Relaxed structures: InP/In0.9375Al0.0625As0.3125P0.6875 on InP(001)

Each layer is strained to the substrate's lattice, and an alloy is one quasirandom cell.

A superlattice of the two layers (AlAs9In47P39), relaxed in r2SCAN:
96
Lattice="8.3226 0 0 0 8.3226 0 0 0 35.5257" pbc="T T T"
In 8.318 4.207 0.732
In 4.165 4.17 0.769
In 4.175 8.317 0.789
In 8.308 8.282 0.751
P 2.07 4.173 2.216
P 6.252 4.172 2.227
P 2.07 8.313 2.221
P 6.252 8.314 2.249
In 2.07 2.082 3.679
In 6.251 2.087 3.692
In 2.079 6.242 3.7
In 6.243 6.238 3.711
P 4.157 2.083 5.145
P 0.003 2.083 5.164
P 0.003 6.241 5.17
P 4.158 6.241 5.166
In 0.001 0.002 6.629
In 4.16 0.005 6.622
In 0.001 4.16 6.631
In 4.159 4.157 6.624
P 2.082 0.001 8.093
P 6.24 0.001 8.092
P 2.082 4.16 8.093
P 6.24 4.16 8.092
In 2.081 2.082 9.558
In 6.241 2.081 9.559
In 2.081 6.241 9.557
In 6.241 6.241 9.557
P 0.001 2.083 11.023
P 4.16 2.082 11.023
P 0.001 6.239 11.024
P 4.16 6.239 11.024
In 0.004 0.001 12.485
In 4.157 0 12.483
In 0 4.159 12.494
In 4.16 4.16 12.492
P 6.24 0.001 13.938
P 2.082 0.002 13.958
P 2.082 4.158 13.964
P 6.24 4.158 13.96
In 2.086 2.077 15.433
In 6.236 2.068 15.416
In 2.081 6.243 15.423
In 6.241 6.252 15.408
P 4.17 2.067 16.907
P 8.314 2.066 16.885
P 4.169 6.253 16.879
P 8.315 6.253 16.875
In 4.201 4.174 18.339
In 8.285 4.164 18.321
In 4.166 8.307 18.385
In 8.318 8.317 18.368
As 2.074 4.175 19.844
P 6.251 4.182 19.838
P 2.073 8.302 19.843
P 6.25 8.297 19.859
In 2.079 2.035 21.324
In 6.246 2.088 21.275
In 6.283 6.23 21.362
In 2.038 6.281 21.385
As 4.177 2.083 22.853
As 8.309 2.082 22.858
P 0.002 6.233 22.903
As 4.159 6.231 22.899
In 4.185 0.015 24.422
In 0.022 4.176 24.416
In 8.302 8.298 24.385
In 4.138 4.137 24.455
P 6.251 4.167 25.867
P 6.253 8.318 25.871
As 2.072 0.101 25.96
P 2.071 4.061 25.961
In 6.249 2.079 27.318
In 6.243 6.246 27.326
Al 2.076 2.128 27.366
In 2.081 6.202 27.364
P 0.092 2.085 28.702
P 4.072 2.085 28.704
P 4.175 6.245 28.795
P 8.31 6.245 28.796
In 0.02 0.027 30.222
In 4.142 0.02 30.232
In 4.189 4.147 30.215
In 8.297 4.14 30.206
P 6.248 0.013 31.679
As 2.076 4.171 31.738
P 6.249 4.153 31.704
P 2.075 8.318 31.723
In 2.08 2.037 33.222
In 6.244 2.075 33.166
In 6.285 6.252 33.17
In 2.035 6.29 33.254
As 4.183 6.253 34.73
P 8.298 6.255 34.738
As 4.178 2.072 34.753
As 8.306 2.073 34.754
